Relaxed surfaces of NaV6Se8 (R-3)

Miller indices refer to the conventional cell with roughly a = 9.6 Å, c = 11.5 Å. A slab's termination, or an adsorbate's site, needn't be the most stable one. Unless it was free, the lattice is the bulk crystal's, which may come from another functional.

A (10-11) slab (4 Na, 32 Se and 24 V atoms), relaxed in r2SCAN+rVV10 with the first 18 atoms held:
60
Lattice="6.7425 0 0 0.1962 13.4836 0 0 0 28.3022" pbc="T T F"
Se 0.844 4.217 12.346
Se 0.942 10.958 12.346
Se 5.077 1.69 12.537
Se 5.175 8.432 12.537
V 2.928 2.847 12.709
V 3.026 9.589 12.709
Se 4.13 5.023 13.296
Se 4.228 11.765 13.296
Na 6.644 0.1 14.151
Na 6.743 6.841 14.151
Se 2.514 1.917 15.006
Se 2.612 8.659 15.006
V 3.716 4.093 15.593
V 3.814 10.835 15.593
Se 1.568 5.251 15.765
Se 1.666 11.992 15.765
Se 5.801 2.724 15.956
Se 5.899 9.466 15.956
Na 0.078 0.371 7.976
Se 2.661 1.864 8.236
Se 2.747 8.533 8.32
Se 1.82 11.785 8.94
Se 1.668 5.17 8.998
V 3.743 3.89 9.143
Se 5.882 2.665 9.214
Se 5.994 9.275 9.249
V 3.891 10.516 9.182
Se 5.05 12.619 9.943
Se 4.929 5.901 9.982
V 1.439 3.016 10.173
V 1.495 9.691 10.185
V 3.917 1.452 10.39
V 3.999 8.178 10.431
V 2.747 5.381 11.193
V 2.864 12.099 11.179
V 5.296 3.842 11.404
V 5.405 10.563 11.398
Se 1.732 0.915 11.545
Se 1.821 7.646 11.601
Se 5.02 12.779 16.701
Se 4.913 6.026 16.758
V 1.348 3.099 16.899
V 1.436 9.861 16.904
V 3.898 1.56 17.109
V 3.977 8.325 17.123
V 2.727 5.489 17.912
V 2.841 12.247 17.871
V 5.205 3.925 18.129
V 5.346 10.733 18.117
Se 1.715 1.04 18.32
Se 1.791 7.806 18.359
Se 0.762 4.276 19.088
V 2.95 9.909 19.121
Se 0.847 11.149 19.053
V 2.901 3.051 19.159
Se 4.976 1.771 19.305
Se 5.021 8.64 19.362
Se 4.094 11.892 19.983
Se 3.983 5.077 20.066
Na 6.566 6.569 20.327

A (10-11) slab with Na beyond the crystal's formula (3 Na, 16 Se and 12 V atoms), relaxed in r2SCAN+rVV10:
31
Lattice="6.7425 0 0 -0.0981 6.7418 0 0 0 28.3022" pbc="T T F"
Na 6.446 0.037 7.976
Se 4.954 2.631 8.247
Se 1.695 1.627 8.946
V 2.932 3.713 9.168
Se 4.096 5.856 9.229
Se 0.844 4.844 9.958
V 3.805 1.392 10.199
V 5.289 3.881 10.41
V 1.362 2.653 11.184
V 2.892 5.231 11.411
Se 5.851 1.708 11.596
Se 2.548 0.767 12.351
Se 5.051 5.04 12.544
V 3.867 2.886 12.69
Se 1.681 4.052 13.275
Na 6.332 6.729 14.277
Se 4.781 2.516 15.026
V 2.588 3.666 15.603
Se 1.431 1.501 15.746
Se 3.906 5.782 15.963
Se 0.613 4.836 16.709
V 3.575 1.329 16.9
V 5.101 3.895 17.13
V 1.177 2.662 17.889
V 2.656 5.15 18.114
Se 5.624 1.702 18.349
Se 2.366 0.688 19.075
V 3.534 2.829 19.146
Se 4.767 4.917 19.37
Se 1.508 3.908 20.059
Na 0.02 6.505 20.333

A (10-11) slab with Se2 beyond the crystal's formula (4 Na, 34 Se and 24 V atoms), relaxed in r2SCAN+rVV10:
62
Lattice="6.7425 0 0 0.1962 13.4836 0 0 0 30.0119" pbc="T T F"
Se 4.296 11.732 7.376
Na 0.129 7.292 8.846
Se 2.759 8.772 9.111
Se 2.631 1.915 9.182
V 3.863 11.017 9.369
Se 1.676 5.163 9.79
Se 1.705 12.054 9.805
Se 5.852 2.649 10.116
V 3.755 3.901 10.067
Se 5.88 9.577 10.096
Se 4.909 6.017 10.834
Se 4.994 12.731 10.846
V 1.356 3.052 11.029
V 1.539 9.923 11.012
V 3.969 8.371 11.249
V 3.869 1.531 11.294
V 2.707 5.483 12.032
V 2.807 12.18 12.002
V 5.25 3.922 12.273
V 5.288 10.683 12.256
Se 1.694 0.996 12.439
Se 1.746 7.785 12.373
Se 0.791 4.312 13.181
Se 0.853 11.071 13.192
Se 5.047 1.776 13.42
Se 5.071 8.545 13.435
V 2.875 2.952 13.541
V 2.928 9.689 13.58
Se 4.05 5.143 14.153
Se 4.117 11.863 14.155
Na 6.791 6.89 14.781
Na 6.406 0.247 15.243
Se 2.409 2.001 15.873
Se 2.538 8.765 15.872
V 3.727 10.938 16.447
V 3.584 4.192 16.485
Se 1.413 5.368 16.606
Se 1.584 12.083 16.591
Se 5.669 2.831 16.845
Se 5.802 9.556 16.835
Se 4.765 6.148 17.587
Se 4.909 12.842 17.653
V 1.209 3.221 17.753
V 1.367 9.945 17.77
V 3.752 1.661 17.994
V 3.848 8.448 18.024
V 2.59 5.613 18.732
V 2.686 12.257 18.778
V 5.103 4.091 18.996
V 5.116 10.704 19.014
Se 1.55 1.127 19.192
Se 1.662 7.897 19.18
Se 0.607 4.494 19.91
Se 0.775 11.051 19.93
V 2.704 3.243 19.959
Se 4.783 1.981 20.235
Se 4.951 8.573 20.221
V 2.792 9.61 20.657
Se 3.829 5.229 20.844
Se 3.897 11.855 20.915
Na 6.526 13.336 21.18
Se 2.359 8.895 22.65

A (10-11) slab with Se4 beyond the crystal's formula (4 Na, 36 Se and 24 V atoms), relaxed in r2SCAN+rVV10:
64
Lattice="6.7425 0 0 0.1962 13.4836 0 0 0 30.0119" pbc="T T F"
Se 4.587 5.046 7.408
Se 4.383 11.709 7.402
Na 6.449 7.064 8.518
Se 2.773 2.12 9.129
Se 2.81 8.784 9.134
V 3.987 4.317 9.39
V 3.928 11.02 9.396
Se 1.748 5.307 9.77
Se 1.762 12.056 9.791
Se 5.885 2.769 10.124
Se 5.938 9.547 10.105
Se 4.979 6.067 10.947
Se 5.049 12.777 10.857
V 1.502 3.177 10.981
V 1.581 9.927 11.009
V 3.937 1.629 11.231
V 3.996 8.405 11.271
V 2.757 5.476 12.016
V 2.848 12.206 11.995
Se 1.712 1.049 12.342
V 5.233 3.932 12.26
V 5.309 10.704 12.254
Se 1.786 7.796 12.38
Se 0.798 4.328 13.167
Se 0.875 11.092 13.177
Se 5.005 1.793 13.442
Se 5.094 8.579 13.463
V 2.862 2.946 13.572
V 2.939 9.701 13.599
Se 4.045 5.122 14.178
Se 4.126 11.877 14.168
Na 0.102 0.247 14.785
Na 6.783 6.842 14.764
Se 2.403 2.032 15.866
Se 2.495 8.758 15.881
V 3.678 10.935 16.448
V 3.582 4.206 16.468
Se 1.422 5.357 16.62
Se 1.51 12.059 16.609
Se 5.645 2.806 16.865
Se 5.747 9.536 16.86
Se 4.842 12.833 17.647
Se 4.734 6.103 17.672
V 1.205 3.214 17.78
V 1.307 9.925 17.793
V 3.701 1.656 18.018
V 3.794 8.412 18.039
V 2.517 5.525 18.809
V 2.641 12.23 18.777
V 4.956 3.979 19.042
V 5.061 10.71 19.025
Se 1.477 1.086 19.096
Se 1.594 7.855 19.186
Se 0.564 4.385 19.916
Se 0.693 11.089 19.945
Se 4.875 8.582 20.24
Se 4.706 1.851 20.259
V 2.467 2.842 20.645
V 2.708 9.621 20.641
Se 3.688 5.036 20.901
Se 3.834 11.854 20.905
Na 0.004 0.1 21.526
Se 1.874 2.115 22.63
Se 2.262 8.935 22.639

A (10-11) slab with NaSe2 beyond the crystal's formula (3 Na, 18 Se and 12 V atoms), relaxed in r2SCAN+rVV10:
33
Lattice="6.7425 0 0 -0.0981 6.7418 0 0 0 30.0119" pbc="T T F"
Se 1.651 4.51 7.357
Na 6.35 6.321 8.517
Se 4.612 2.725 9.104
V 2.374 3.907 9.348
Se 1.41 1.667 9.755
Se 3.87 5.84 10.113
Se 0.61 4.883 10.92
V 3.536 1.464 10.993
V 5.02 3.885 11.251
V 1.224 2.675 12.005
V 2.72 5.17 12.262
Se 5.664 1.684 12.365
Se 2.385 0.731 13.166
Se 4.856 4.973 13.451
V 3.743 2.811 13.58
Se 1.558 3.972 14.176
Na 6.553 0.034 14.776
Se 4.684 2.358 15.868
V 2.499 3.514 16.459
Se 1.39 1.336 16.612
Se 3.871 5.597 16.866
Se 0.583 4.647 17.651
V 3.53 1.153 17.779
V 5.036 3.669 18.027
V 1.226 2.456 18.789
V 2.706 4.878 19.032
Se 5.635 1.461 19.12
Se 2.375 0.496 19.93
Se 4.832 4.675 20.274
V 3.867 2.436 20.685
Se 1.631 3.62 20.928
Na 6.632 0.02 21.522
Se 4.591 1.84 22.678

A (10-11) slab with Na2Se8V2 beyond the crystal's formula (6 Na, 40 Se and 26 V atoms), relaxed in r2SCAN+rVV10:
72
Lattice="6.7425 0 0 -0.1962 13.4836 0 0 0 31.9123" pbc="T T F"
Se 5.44 4.155 6.937
Se 3.303 1.136 6.956
Na 0.491 1.842 7.743
V 3.828 3.019 7.962
Se 1.981 4.366 8.381
Se 1.514 10.918 8.366
Na 6.239 5.986 9.184
Se 4.718 2.42 10.097
Se 4.458 9.28 10.095
V 2.216 10.395 10.347
Se 1.368 1.442 10.733
V 2.52 3.64 10.668
Se 1.22 8.183 10.746
Se 3.711 12.373 11.035
Se 3.848 5.739 11.124
Se 0.558 4.723 11.815
Se 0.443 11.456 11.814
V 3.493 1.212 11.937
V 3.365 8.056 11.985
V 5.006 3.774 12.217
V 4.88 10.477 12.2
V 1.163 2.518 12.942
V 1.024 9.272 12.957
V 2.611 5.09 13.246
V 2.537 11.759 13.173
Se 5.589 1.555 13.317
Se 5.478 8.291 13.367
Se 2.313 0.578 14.107
Se 2.182 7.359 14.156
Se 4.762 4.867 14.383
Se 4.672 11.583 14.382
V 3.642 2.687 14.52
V 3.553 9.43 14.546
Se 1.438 3.832 15.1
Se 1.357 10.594 15.094
Na 6.216 13.378 15.775
Na 6.349 6.222 16.156
Se 4.582 2.283 16.83
Se 4.466 9.004 16.836
V 2.378 3.428 17.411
V 2.269 10.168 17.384
Se 1.258 1.248 17.547
Se 1.151 8.015 17.548
Se 3.706 5.537 17.824
Se 3.641 12.24 17.774
Se 0.431 4.56 18.613
Se 0.344 11.308 18.562
V 3.409 1.024 18.684
V 3.286 7.84 18.757
V 4.857 3.597 18.989
V 4.798 10.327 18.972
V 1.015 2.341 19.714
V 0.942 9.122 19.73
V 2.458 11.543 19.945
V 2.526 4.904 19.994
Se 5.463 1.392 20.115
Se 5.38 8.142 20.116
Se 2.172 0.376 20.806
Se 2.112 7.225 20.895
Se 4.652 4.674 21.197
Se 4.602 11.415 21.184
V 3.502 2.475 21.262
V 3.606 9.203 21.584
Se 1.303 3.694 21.834
Se 1.364 10.319 21.835
Na 6.525 0.126 22.745
Se 4.042 1.747 23.549
Se 4.309 8.68 23.564
V 2.195 3.094 23.969
Na 5.533 4.271 24.187
Se 0.583 1.957 24.993
Se 2.721 4.976 24.975
